Relaxed surfaces of PdAu (I41/amd)

Miller indices refer to the conventional cell with roughly a = 4.0 Å, c = 8.0 Å. A slab's termination, or an adsorbate's site, needn't be the most stable one. Unless it was free, the lattice is the bulk crystal's, which may come from another functional.

A (112) slab with O added as an adsorbate (Au16OPd16), relaxed in RPBE with the first 16 atoms held:
33
Lattice="5.014 5.7723 0 -5.014 5.7723 0 0 0 21.3602" pbc="T T F"
Au -0.851 1.45 5.842
Au -3.358 5.766 5.842
Au 1.656 5.766 5.842
Au -0.851 7.222 5.842
Pd 1.663 2.885 5.927
Pd -0.844 4.331 5.927
Pd 1.663 8.657 5.927
Pd -0.844 10.103 5.927
Pd -5.01 5.776 8.241
Pd 0.004 5.776 8.241
Pd -2.503 7.212 8.241
Pd 2.511 7.212 8.241
Au -0.008 2.883 8.26
Au -2.515 4.332 8.26
Au 2.499 4.332 8.26
Au -0.008 8.655 8.26
Au 0.862 1.419 10.589
Pd -1.641 2.86 10.644
Pd 0.841 4.31 10.602
Au -1.663 5.748 10.612
Au 3.37 5.749 10.601
Au 0.859 7.205 10.584
Pd -1.655 8.646 10.628
Pd 0.862 10.082 10.628
Pd 1.693 5.746 12.902
Pd -0.792 7.159 12.908
Pd -0.809 1.451 12.962
Au 1.702 2.873 12.974
Au -0.79 4.322 13.011
Pd -3.266 5.759 13.035
Au 1.727 8.608 12.998
Au -0.838 9.952 13.051
O -4.95 5.84 14.146

A (112) slab with O added as an adsorbate (Au16OPd16), relaxed in RPBE with the first 16 atoms held:
33
Lattice="5.014 5.7723 0 -5.014 5.7723 0 0 0 21.3602" pbc="T T F"
Au -0.851 1.45 5.842
Au -3.358 5.766 5.842
Au 1.656 5.766 5.842
Au -0.851 7.222 5.842
Pd 1.663 2.885 5.927
Pd -0.844 4.331 5.927
Pd 1.663 8.657 5.927
Pd -0.844 10.103 5.927
Pd -5.01 5.776 8.241
Pd 0.004 5.776 8.241
Pd -2.503 7.212 8.241
Pd 2.511 7.212 8.241
Au -0.008 2.883 8.26
Au -2.515 4.332 8.26
Au 2.499 4.332 8.26
Au -0.008 8.655 8.26
Au 0.855 1.446 10.606
Pd -1.653 2.873 10.63
Pd 0.851 4.321 10.624
Au -1.661 5.77 10.596
Au 3.376 5.777 10.591
Au 0.852 7.222 10.579
Pd -1.683 8.661 10.618
Pd 0.865 10.102 10.626
Pd 1.714 5.796 12.894
Pd -0.78 7.207 12.917
Pd -0.836 1.436 13.036
Au -0.819 4.36 12.988
Pd -3.307 5.745 13.013
Au 1.709 8.64 13.004
Au -0.8 10.071 12.97
Au 1.738 3.009 13.115
O 0.81 1.325 14.194

A (112) slab with OH added as an adsorbate (Au16HOPd16), relaxed in RPBE with the first 16 atoms held:
34
Lattice="5.014 5.7723 0 -5.014 5.7723 0 0 0 21.3602" pbc="T T F"
Au -0.851 1.45 5.842
Au -3.358 5.766 5.842
Au 1.656 5.766 5.842
Au -0.851 7.222 5.842
Pd 1.663 2.885 5.927
Pd -0.844 4.331 5.927
Pd 1.663 8.657 5.927
Pd -0.844 10.103 5.927
Pd -5.01 5.776 8.241
Pd 0.004 5.776 8.241
Pd -2.503 7.212 8.241
Pd 2.511 7.212 8.241
Au -0.008 2.883 8.26
Au -2.515 4.332 8.26
Au 2.499 4.332 8.26
Au -0.008 8.655 8.26
Au 0.856 1.44 10.595
Pd -1.682 2.872 10.598
Pd 0.84 4.337 10.574
Au -1.661 5.777 10.598
Au 3.36 5.763 10.593
Au 0.826 7.224 10.629
Pd -1.638 8.662 10.612
Pd 0.859 10.128 10.665
Pd -0.804 1.412 12.916
Au 1.698 2.932 12.925
Au -0.786 4.249 12.939
Pd 1.716 5.758 12.922
Pd -3.292 5.726 13.007
Pd -0.815 7.169 13.02
Au 1.699 8.608 13.022
Au -0.789 10.092 13.023
O -2.078 6.447 14.657
H -2.503 7.222 15.067

A (112) slab with OH added as an adsorbate (Au16HOPd16), relaxed in RPBE with the first 16 atoms held:
34
Lattice="5.014 5.7723 0 -5.014 5.7723 0 0 0 21.3602" pbc="T T F"
Au -0.851 1.45 5.842
Au -3.358 5.766 5.842
Au 1.656 5.766 5.842
Au -0.851 7.222 5.842
Pd 1.663 2.885 5.927
Pd -0.844 4.331 5.927
Pd 1.663 8.657 5.927
Pd -0.844 10.103 5.927
Pd -5.01 5.776 8.241
Pd 0.004 5.776 8.241
Pd -2.503 7.212 8.241
Pd 2.511 7.212 8.241
Au -0.008 2.883 8.26
Au -2.515 4.332 8.26
Au 2.499 4.332 8.26
Au -0.008 8.655 8.26
Au 0.843 1.444 10.595
Pd 0.835 4.326 10.605
Au -1.652 5.771 10.582
Au 3.36 5.769 10.603
Au 0.854 7.225 10.586
Pd -1.661 8.68 10.639
Pd 0.837 10.096 10.609
Pd -1.642 2.871 10.66
Pd -3.292 5.787 12.898
Pd 1.633 5.773 12.895
Pd -0.831 7.224 12.918
Pd -0.874 1.474 12.989
Au 1.657 2.88 13.002
Au -0.83 4.361 13.017
Au 1.664 8.677 12.997
Au -0.853 10.068 13.049
O 4.192 6.065 14.723
H 0.075 0.338 15.104
